Relaxed crystal structures

HoPtIn (P-62m), relaxed in r2SCAN:
{"group": "P-62m", "cell": {"a": 7.551, "c": 3.896}, "sites": [["Ho", "3f", 0.407, 0, 0], ["Pt", "1a", 0, 0, 0], ["Pt", "2d", "1/3", "2/3", 0.5], ["In", "3g", 0.7411, 0, 0.5]]}

Ho3Pt3In3H (P-6), relaxed in r2SCAN:
{"group": "P-6", "cell": {"a": 7.661, "c": 3.816}, "sites": [["Ho", "3j", 0.408, 0.0088, 0], ["Pt", "1a", 0, 0, 0], ["Pt", "1d", "1/3", "2/3", 0.5], ["Pt", "1f", "2/3", "1/3", 0.5], ["In", "3k", 0.738, -0.0019, 0.5], ["H", "1c", "1/3", "2/3", 0]]}

La3Pt3In3H2 (P-62m), relaxed in r2SCAN:
{"group": "P-62m", "cell": {"a": 8.018, "c": 3.989}, "sites": [["La", "3f", 0.4066, 0, 0], ["Pt", "1a", 0, 0, 0], ["Pt", "2d", "1/3", "2/3", 0.5], ["In", "3g", 0.7502, 0, 0.5], ["H", "2c", "1/3", "2/3", 0]]}

Sc2Pt (P-62m), relaxed in r2SCAN:
{"group": "P-62m", "cell": {"a": 6.892, "c": 4.467}, "sites": [["Sc", "3f", 0.4134, 0, 0], ["Pt", "1a", 0, 0, 0], ["Pt", "2d", "1/3", "2/3", 0.5], ["Sc", "3g", 0.7424, 0, 0.5]]}

Sc6Pt2Be (P-62m), relaxed in r2SCAN:
{"group": "P-62m", "cell": {"a": 6.912, "c": 4.409}, "sites": [["Sc", "3f", 0.4157, 0, 0], ["Be", "1a", 0, 0, 0], ["Pt", "2d", "1/3", "2/3", 0.5], ["Sc", "3g", 0.7428, 0, 0.5]]}

Ca2Pt (P-62m), relaxed in r2SCAN:
{"group": "P-62m", "cell": {"a": 7.786, "c": 4.405}, "sites": [["Ca", "3f", 0.411, 0, 0], ["Pt", "1a", 0, 0, 0], ["Pt", "2d", "1/3", "2/3", 0.5], ["Ca", "3g", 0.7424, 0, 0.5]]}

Ca6IrPt2 (P-62m), relaxed in r2SCAN:
{"group": "P-62m", "cell": {"a": 7.754, "c": 4.357}, "sites": [["Ca", "3f", 0.4092, 0, 0], ["Ir", "1a", 0, 0, 0], ["Pt", "2d", "1/3", "2/3", 0.5], ["Ca", "3g", 0.7476, 0, 0.5]]}

Ca6RuPt2 (P-62m), relaxed in r2SCAN:
{"group": "P-62m", "cell": {"a": 7.753, "c": 4.38}, "sites": [["Ca", "3f", 0.4143, 0, 0], ["Ru", "1a", 0, 0, 0], ["Pt", "2d", "1/3", "2/3", 0.5], ["Ca", "3g", 0.7493, 0, 0.5]]}

Sr6IrPt2 (P-62m), relaxed in r2SCAN:
{"group": "P-62m", "cell": {"a": 8.197, "c": 4.669}, "sites": [["Sr", "3f", 0.4093, 0, 0], ["Ir", "1a", 0, 0, 0], ["Pt", "2d", "1/3", "2/3", 0.5], ["Sr", "3g", 0.7464, 0, 0.5]]}

Sr3Ca3IrPt2 (P-62m), relaxed in r2SCAN:
{"group": "P-62m", "cell": {"a": 7.954, "c": 4.521}, "sites": [["Sr", "3f", 0.4116, 0, 0], ["Ir", "1a", 0, 0, 0], ["Pt", "2d", "1/3", "2/3", 0.5], ["Ca", "3g", 0.7516, 0, 0.5]]}

Ba3Ca3IrPt2 (P-62m), relaxed in r2SCAN:
{"group": "P-62m", "cell": {"a": 8.102, "c": 4.703}, "sites": [["Ba", "3f", 0.4106, 0, 0], ["Ir", "1a", 0, 0, 0], ["Pt", "2d", "1/3", "2/3", 0.5], ["Ca", "3g", 0.7541, 0, 0.5]]}

Sr3Ca3IrPt2 (P-62m), relaxed in BEEF-vdW:
{"group": "P-62m", "cell": {"a": 8.075, "c": 4.569}, "sites": [["Sr", "3f", 0.41, 0, 0], ["Ir", "1a", 0, 0, 0], ["Pt", "2d", "1/3", "2/3", 0.5], ["Ca", "3g", 0.7524, 0, 0.5]]}

Sr3Ca3IrPt2 (P3m1), relaxed in r2SCAN:
{"group": "P3m1", "cell": {"a": 4.981, "c": 12.586}, "sites": [["Ir", "1a", 0, 0, 0], ["Ca", "1c", "2/3", "1/3", 0.0708], ["Ca", "1a", 0, 0, 0.2251], ["Pt", "1c", "2/3", "1/3", 0.3129], ["Sr", "1b", "1/3", "2/3", 0.3983], ["Sr", "1c", "2/3", "1/3", 0.5759], ["Pt", "1b", "1/3", "2/3", 0.6653], ["Sr", "1a", 0, 0, 0.7628], ["Ca", "1b", "1/3", "2/3", 0.9311]]}

Sr3Ca3IrPt2 (P-6), relaxed in r2SCAN:
{"group": "P-6", "cell": {"a": 7.901, "c": 4.579}, "sites": [["Sr", "3j", 0.42, 0.01, 0], ["Pt", "1a", 0, 0, 0], ["Pt", "1d", "1/3", "2/3", 0.5], ["Ir", "1f", "2/3", "1/3", 0.5], ["Ca", "3k", 0.7443, 0.0016, 0.5]]}
